Relaxed structures: amorphous Hf87Zr13 oxynitride with 6% N

A learned potential made each cell by melting and quenching, and DFT then relaxed it at 0 K.

A cell of the glass, with its volume free (Hf30N4O62Zr4), relaxed in r2SCAN+rVV10:
100
Lattice="10.8368 0 0 0 10.8368 0 0 0 10.8368" pbc="T T T"
Hf 3.093 5.321 0.014
Hf 1.173 8.177 0.135
O 9.704 4.835 0.235
Hf 7.912 3.798 0.332
O 5.043 8.74 0.282
O 6.72 0.584 0.382
O 0.611 2.857 0.403
O 7.321 5.739 0.458
O 7.682 8.412 0.749
O 3.96 1.081 0.929
Hf 5.878 7.038 1.083
N 1.407 6.076 1.163
O 10.142 8.073 1.219
Hf 3.429 10.003 1.231
O 1.43 10.575 1.164
O 5.716 2.876 1.37
O 2.778 3.791 1.469
O 4.117 6.228 1.705
Hf 0.572 4.27 1.796
O 2.349 8.399 1.845
O 9.312 0.271 1.915
O 8.285 2.854 2.015
Zr 6.983 1.199 2.215
Hf 3.951 2.556 2.436
Hf 8.93 9.27 2.436
O 6.999 10.053 2.531
Hf 0.414 0.608 2.592
O 0.105 2.576 2.897
Hf 2.41 6.713 2.878
O 6.594 7.218 2.918
O 4.437 9.576 3.036
O 9.888 4.917 3.192
O 2.517 1.094 3.304
O 5.288 1.207 3.538
O 10.735 9.711 3.608
O 1.685 4.8 3.718
Hf 9.22 3.058 3.901
Hf 6.202 8.851 3.941
O 4.436 3.525 4.248
O 0.856 7.301 4.228
O 7.705 1.616 4.266
O 8.152 9.256 4.448
Hf 3.706 0.015 4.524
O 10.183 1.138 4.678
O 7.34 4.101 4.736
O 3.551 6.456 4.708
Hf 10.804 5.597 4.923
O 2.648 9.15 5.05
Hf 6.019 2.447 5.264
Hf 2.998 4.544 5.319
O 5.99 7.335 5.436
Hf 0.659 8.986 5.403
O 10.307 3.673 5.519
O 9.196 6.577 5.536
Zr 8.575 0.126 5.583
Hf 7.388 5.915 5.609
O 5.145 9.649 5.589
O 4.341 1.275 5.986
Hf 4.1 7.872 6.05
O 2.074 2.898 6.185
Hf 0.307 1.92 6.315
O 1.498 5.531 6.379
O 1.276 0.035 6.503
O 6.842 0.663 6.466
O 9.758 9.612 6.461
O 9.266 1.609 7.034
O 6.424 3.111 7.133
O 4.074 4.223 7.07
O 0.597 7.93 7.187
O 7.073 5.68 7.5
Hf 5.051 10.812 7.492
O 4.351 6.744 7.638
O 3.395 9.314 7.631
Hf 2.828 2.955 8.162
Hf 7.657 1.907 8.259
O 10.278 4.91 8.302
Hf 0.976 6.159 8.266
O 0.915 1.953 8.374
Zr 5.524 4.883 8.368
Hf 9.817 8.912 8.36
O 5.789 9.089 8.496
Zr 1.972 10.646 8.497
N 3.574 1.122 8.738
O 8.592 10.517 8.855
N 6.167 0.757 8.961
O 1.791 4.405 9.235
O 8.233 7.978 9.216
Hf 4.122 8.034 9.28
Hf 10.704 3.385 9.541
O 0.414 9.732 9.474
O 6.585 3.412 9.645
O 10.601 7.255 9.608
O 4.104 3.665 9.699
N 2.381 6.971 9.691
O 8.89 2.561 9.794
Hf 7.072 9.785 9.901
O 4.988 6.195 10.066
O 2.85 9.492 10.158
Hf 5.116 1.902 10.279
Hf 8.986 6.936 10.808

A cell of the glass, with its volume free (Hf30N4O62Zr4), relaxed in r2SCAN+rVV10:
100
Lattice="10.7997 0 0 0 10.7997 0 0 0 10.7997" pbc="T T T"
O 5.047 2.431 0.016
O 5.645 10.233 0.017
O 10.565 5.616 0.055
O 7.999 5.517 0.333
O 4.957 5.606 0.282
O 6.874 7.962 0.335
Hf 0.678 9.564 0.422
Hf 3.521 7.272 0.511
O 2.195 3.193 0.698
O 9.886 8.301 0.77
O 1.871 0.393 1.018
Hf 6.688 2.322 1.231
Hf 1.236 4.724 1.45
O 2.252 8.621 1.439
O 10.199 3.557 1.608
Hf 6.421 6.184 1.575
O 6.546 4.123 1.925
Hf 6.07 9.44 1.902
N 4.89 7.614 2.064
O 8.088 10.179 2.194
O 0.142 9.975 2.362
O 6.184 0.842 2.464
O 2.937 5.314 2.627
O 7.58 7.721 2.745
O 4.198 10.246 2.694
Hf 9.489 8.679 2.78
Zr 2.195 10.149 2.936
O 8.011 2.398 3.12
O 1.035 3.832 3.432
O 10.34 6.98 3.412
O 2.805 1.545 3.638
Hf 9.926 3.148 3.677
O 6.188 5.866 3.722
O 4.961 3.028 3.809
Hf 4.021 6.75 3.753
O 8.774 4.768 3.905
Hf 7.881 0.399 3.958
Hf 4.742 0.987 3.956
Hf 2.971 3.613 4.049
Hf 6.836 3.997 4.047
O 2.717 8.226 4.004
O 6.229 9.808 4.232
O 9.749 1.265 4.613
O 8.751 9.325 4.632
O 1.072 9.95 4.704
Hf 7.152 7.736 4.758
O 3.868 5.199 5.131
Hf 10.202 6.043 5.115
O 5.24 7.688 5.098
O 6.583 1.355 5.308
O 1.431 6.159 5.374
O 3.965 0.353 5.738
O 10.297 3.994 5.682
Hf 1.68 8.249 5.751
O 8.293 6.549 6.05
Hf 10.774 0.167 6.053
O 2.659 3.207 6.064
O 6.978 4.034 6.081
Hf 5.181 9.486 6.127
O 10.487 7.862 6.15
O 3.55 8.447 6.587
Hf 2.714 5.23 6.813
N 6.887 8.792 6.935
O 0.74 1.719 7.082
O 1.634 10.055 7.145
Zr 2.834 1.453 7.165
Zr 6.713 2.249 7.259
Hf 8.895 8.423 7.37
N 9.467 10.344 7.364
Hf 10.414 3.36 7.587
O 4.776 1.837 7.738
O 8.759 2.11 7.71
Hf 7.376 5.256 7.722
O 2.028 7.136 7.702
O 1.02 4.802 7.949
O 4.801 9.959 8.174
O 4.017 5.092 8.276
Hf 2.9 9.013 8.44
O 9.088 4.694 8.537
O 6.516 3.777 8.617
O 6.82 0.728 8.8
O 7.232 6.953 8.773
O 9.937 7.319 8.792
O 2.725 2.662 8.98
Hf 8.871 0.467 9.051
Hf 6.252 8.795 9.158
O 2.841 0.242 9.273
Hf 0.912 6.39 9.261
O 8.274 9.278 9.406
Hf 4.866 0.84 9.555
O 10.721 2.874 9.643
O 4.326 8.017 9.661
O 1.544 8.324 9.839
O 10.688 0.245 10.05
Zr 3.798 4.254 10.054
Hf 1.499 1.675 10.309
Hf 8.692 7.252 10.384
Hf 9.279 3.943 10.65
N 2.339 5.698 10.652
O 8.199 2.204 10.772

A cell of the glass, with its volume free (Hf30N4O64Zr5), relaxed in r2SCAN+rVV10:
103
Lattice="11.0152 0 0 0 11.0152 0 0 0 11.0152" pbc="T T T"
Hf 6.172 8.67 0.095
Zr 5.376 1.004 0.175
Hf 10.41 8.262 0.254
Hf 5.384 5.209 0.463
O 6.485 6.85 0.626
O 6.952 4.038 0.658
Zr 2.907 7.423 0.723
O 9.841 10.111 1.097
O 6.804 10.443 1.127
O 1.318 8.884 1.219
O 4.373 8.88 1.209
Hf 2.327 2.46 1.272
O 4.103 3.518 1.413
O 1.121 0.803 1.459
O 9.698 3.659 1.693
O 8.676 1.231 1.859
O 4.303 6.206 1.925
O 6.335 1.778 2.015
O 10.094 7.469 1.971
O 1.309 4.023 2.056
Hf 7.809 3.275 2.183
O 1.861 6.501 2.232
O 4.256 0.532 2.269
Hf 10.437 0.365 2.582
Hf 3.069 4.989 2.859
Hf 7.166 0.073 3.12
Hf 4.281 9.709 3.11
Hf 0.629 7.777 3.189
Hf 4.829 2.307 3.338
Hf 10.735 3.923 3.327
O 5.922 4.021 3.25
O 2.908 2.804 3.463
O 0.115 9.801 3.556
O 2.723 8.573 3.692
N 6.157 9.38 3.827
O 10.835 1.919 3.92
O 10.837 5.887 3.886
O 8.887 10.834 4.05
N 8.496 4.174 4.19
O 6.175 1.153 4.561
O 3.399 5.376 4.757
O 8.855 8.099 4.831
Hf 9.144 6.114 4.922
O 3.734 10.697 4.937
Hf 6.612 4.417 5.082
O 6.928 6.366 5.125
O 0.979 3.748 5.344
O 0.563 8.161 5.294
O 4.708 3.021 5.415
Hf 10.06 9.706 5.418
Zr 2.207 9.369 5.518
Hf 6.797 8.494 5.55
O 0.954 10.882 5.835
Hf 0.522 1.845 5.889
Hf 2.865 3.922 5.993
Hf 4.656 1.014 6.236
O 9.756 0.674 6.445
O 2.595 1.909 6.489
O 9.817 5.477 6.597
O 8.223 9.643 6.567
O 5.17 7.908 6.746
O 5.915 10.35 6.831
Hf 7.78 0.63 7.129
O 6.427 4.521 7.121
O 6.185 1.858 7.343
O 2.692 8.981 7.402
O 10.645 9.34 7.524
N 7.771 7.117 7.83
O 0.159 2.219 7.903
O 3.932 0.416 8.028
O 8.5 2.337 8.049
O 2.944 3.976 8.049
O 1.8 6.419 7.953
Zr 5.929 6.409 7.953
Hf 4.543 9.464 8.261
Hf 9.347 5.8 8.446
Hf 10.771 0.216 8.456
Hf 8.761 8.741 8.481
Hf 1.196 8.121 8.677
O 8.61 10.83 8.808
Hf 2.976 2.028 8.934
Zr 6.635 3.233 8.888
O 1.607 0.5 9.141
O 10.943 4.675 9.25
N 10.124 7.458 9.265
Hf 9.89 2.983 9.358
O 5.378 7.919 9.364
O 8.376 4.354 9.454
O 5.711 5.045 9.472
Hf 1.9 5.147 9.48
O 4.853 2.45 9.703
O 2.816 8.982 9.931
O 0.189 9.744 9.949
O 5.456 10.378 9.957
O 10.119 1.22 10.244
O 7.199 1.609 10.37
O 1.945 3.182 10.4
O 1.197 6.987 10.496
O 8.202 8.988 10.474
O 3.469 5.808 10.586
O 3.263 0.988 10.93
Hf 1.841 10.482 10.944
Hf 8.473 0.101 10.97
